Relaxed surfaces of RbMgF3 (Cmcm)

Miller indices refer to the conventional cell with roughly a = 4.0 Å, b = 18.6 Å, c = 3.9 Å. A slab's termination, or an adsorbate's site, needn't be the most stable one. Unless it was free, the lattice is the bulk crystal's, which may come from another functional.

A (010) slab (12 F, 4 Mg and 4 Rb atoms), relaxed in r2SCAN+rVV10:
20
Lattice="3.92 0 0 0 4.0662 0 0 0 31.1597" pbc="T T F"
Rb 0 1.017 7.952
F 1.96 3.05 7.969
F 0 3.05 9.86
Mg 1.96 3.05 9.938
F 1.96 1.017 10.156
F 1.96 3.05 11.968
Mg 1.96 1.017 12.185
F 0 1.017 12.268
F 1.96 1.017 14.164
Rb 0 3.05 14.175
Rb 1.96 1.017 16.985
F 0 3.05 16.995
F 1.96 3.05 18.892
Mg 0 3.05 18.975
F 0 1.017 19.192
F 0 3.05 21.004
Mg 0 1.017 21.222
F 1.96 1.017 21.3
F 0 1.017 23.191
Rb 1.96 3.05 23.207

A (111) slab (24 F, 8 Mg and 8 Rb atoms), relaxed in r2SCAN+rVV10 with the first 14 atoms held:
40
Lattice="5.648 0 0 -1.3603 9.1435 0 0 0 26.6199" pbc="T T F"
F 0.525 0.132 11.358
F 3.349 0.431 11.405
F 0.525 6.971 12.427
F 3.349 7.269 12.473
Mg 4.709 0.129 12.786
Rb 1.885 2.096 13.093
F 4.709 2.084 13.091
F 1.885 4.882 13.528
Rb 4.709 4.87 13.527
Mg 1.885 6.837 13.834
F 1.885 8.84 14.147
F -0.939 9.139 14.193
F 3.246 6.535 15.215
F 0.422 6.833 15.261
F 3.345 8.034 6.791
Rb 0.521 8.1 6.876
Mg 3.367 8.762 8.5
F 0.541 0.767 8.617
F 3.267 0.765 8.578
F 0.487 7.762 9.644
F 3.446 7.375 9.697
Mg 1.958 0.602 10.042
Rb 4.719 2.651 10.258
F 1.856 2.53 10.376
Rb 1.927 5.354 10.634
F 4.768 5.289 10.794
Mg -0.808 7.221 11.063
Mg 0.395 8.888 15.557
F 1.827 1.677 15.826
Rb 4.667 1.612 15.986
F 4.739 4.436 16.244
Rb 1.875 4.315 16.362
Mg 4.637 6.364 16.578
F 1.789 8.734 16.923
F -0.901 8.348 16.976
F 0.405 6.199 18.003
F 3.327 6.201 18.042
Mg 1.867 7.348 18.12
Rb -0.935 8.009 19.744
F 1.889 8.076 19.829

A (001) slab (18 F, 6 Mg and 6 Rb atoms), relaxed in r2SCAN+rVV10:
30
Lattice="3.92 0 0 1.96 9.034 0 0 0 26.0656" pbc="T T F"
F 1.96 1.143 7.687
Rb 3.92 6.075 7.892
Mg 3.92 1.15 8.003
F 1.96 8.184 8.005
F 3.92 3.095 8.067
F 1.96 5.951 9.886
F 3.92 0.936 10.002
Rb 1.96 3.13 9.95
F 3.92 7.841 10.004
Mg 1.96 7.938 9.981
Mg 3.92 1.141 12.032
F 1.96 1.218 12.024
Rb 3.92 5.915 11.995
F 1.96 8.134 12.01
F 3.92 3.117 12.051
F 1.96 5.917 14.015
F 3.92 7.816 14.042
Mg 1.96 7.893 14.033
F 3.92 0.9 14.056
Rb 1.96 3.119 14.07
Mg 3.92 1.096 16.085
F 1.96 1.193 16.062
Rb 3.92 5.904 16.115
F 1.96 8.098 16.063
F 3.92 3.083 16.18
F 1.96 5.939 17.999
F 3.92 0.85 18.06
Mg 1.96 7.884 18.062
Rb 1.96 2.959 18.173
F 3.92 7.891 18.379

A (131) slab (30 F, 10 Mg and 10 Rb atoms), relaxed in r2SCAN+rVV10 with the first 18 atoms held:
50
Lattice="5.648 0 0 1.5671 9.9766 0 0 0 28.4241" pbc="T T F"
F 3.349 8.893 12.334
Rb 6.173 8.904 12.339
F 1.885 6.306 12.68
F 4.709 6.579 12.808
F 3.246 3.794 13.061
F 6.07 4.068 13.189
Rb 1.782 1.47 13.53
F 4.606 1.48 13.535
Mg 6.07 5.903 14.049
Mg 4.606 3.273 14.375
Rb 3.246 7.706 14.894
F 6.07 7.696 14.889
F 4.606 5.109 15.235
F 1.782 5.382 15.363
F 5.966 2.597 15.616
F 3.142 2.87 15.744
F 1.679 0.283 16.091
Rb 4.503 0.272 16.086
Rb 3.8 8.533 7.72
F 5.519 6.004 7.77
F 6.611 8.583 7.952
Rb 1.468 3.593 8.168
F 2.669 6.093 8.299
F 4.243 3.6 8.577
Mg 6.668 6.978 8.997
Mg 4.321 5.423 9.139
F 4.764 7.303 9.974
F 6.211 5.164 10.222
F 2.032 7.792 10.359
F 3.319 5.227 10.774
F 1.733 2.75 10.937
Rb 4.597 2.576 10.992
Mg 3.41 7.126 11.512
Mg 1.832 4.481 11.797
Mg 3.196 4.695 16.628
Mg 1.618 2.05 16.912
Rb 6.079 6.6 17.433
F 3.294 6.426 17.488
F 1.708 3.949 17.65
F 2.996 1.384 18.065
F 4.465 4.012 18.202
F 5.912 1.873 18.45
Mg 0.707 3.753 19.285
Mg 4.007 2.199 19.427
F 6.433 5.576 19.847
F 2.359 3.083 20.125
Rb 3.559 5.583 20.257
F 4.065 0.593 20.472
Rb 1.228 0.643 20.704
F 5.156 3.172 20.654

A (110) slab (54 F, 18 Mg and 18 Rb atoms), relaxed in r2SCAN+rVV10:
90
Lattice="4.0662 0 0 0 28.8193 0 0 0 28.5957" pbc="T T F"
F 1.017 18.713 7.847
F 3.05 23.443 8.138
Rb 3.05 17.049 8.249
F 1.017 21.493 8.884
Mg 3.05 21.805 9.019
F 1.017 9.716 9.248
F 3.05 14.464 9.524
Mg 1.017 19.586 9.537
F 3.05 19.88 9.47
Rb 3.05 8.043 9.673
Rb 1.017 24.346 9.68
F 1.017 12.489 10.282
Mg 3.05 12.807 10.43
F 1.017 17.807 10.356
F 1.017 0.853 10.608
F 3.05 22.674 10.71
F 3.05 10.875 10.867
F 3.05 5.463 10.962
Mg 1.017 10.571 10.95
Rb 3.05 28.054 10.962
Rb 1.017 15.296 11.318
F 1.017 20.358 11.377
F 1.017 3.498 11.74
F 1.017 8.771 11.744
F 3.05 25.228 11.741
Mg 3.05 3.806 11.852
Rb 3.05 18.591 12.132
F 3.05 13.576 12.155
F 3.05 1.865 12.284
Mg 1.017 1.589 12.381
F 1.017 23.149 12.547
Mg 3.05 23.379 12.514
Rb 1.017 6.269 12.786
F 1.017 11.292 12.803
F 1.017 28.554 13.03
Mg 1.017 21.186 13.142
F 3.05 21.432 13.141
F 3.05 16.052 13.242
F 3.05 4.499 13.598
Rb 3.05 9.521 13.55
Rb 1.017 25.896 13.658
F 1.017 19.367 13.924
F 1.017 14.019 14.006
Mg 3.05 14.243 14.001
F 1.017 2.178 14.269
F 3.05 24.144 14.327
Mg 1.017 12.079 14.595
F 3.05 12.303 14.59
F 3.05 6.955 14.672
Rb 3.05 0.426 14.938
Rb 1.017 16.801 15.046
F 1.017 21.823 14.998
F 1.017 10.27 15.354
F 1.017 4.89 15.455
Mg 3.05 5.136 15.453
F 3.05 26.588 15.565
F 3.05 15.03 15.792
Rb 3.05 20.053 15.81
F 3.05 3.173 16.049
Mg 1.017 2.943 16.081
Mg 3.05 24.733 16.214
F 1.017 24.457 16.311
F 1.017 12.746 16.441
Rb 1.017 7.731 16.463
Mg 1.017 22.516 16.744
F 1.017 1.094 16.855
F 3.05 17.551 16.852
F 3.05 22.824 16.856
F 3.05 5.964 17.219
Rb 3.05 11.026 17.278
Mg 3.05 15.751 17.645
F 1.017 20.859 17.634
Rb 1.017 27.087 17.634
F 1.017 15.447 17.728
F 1.017 3.648 17.885
F 3.05 25.469 17.988
F 3.05 8.515 18.24
Mg 1.017 13.515 18.166
F 3.05 13.833 18.314
Rb 3.05 1.976 18.916
Rb 1.017 18.279 18.923
F 1.017 6.442 19.126
Mg 3.05 6.736 19.059
F 1.017 11.858 19.072
F 3.05 16.606 19.347
Mg 1.017 4.517 19.577
F 3.05 4.829 19.712
Rb 1.017 9.273 20.347
F 1.017 2.879 20.458
F 3.05 7.609 20.749
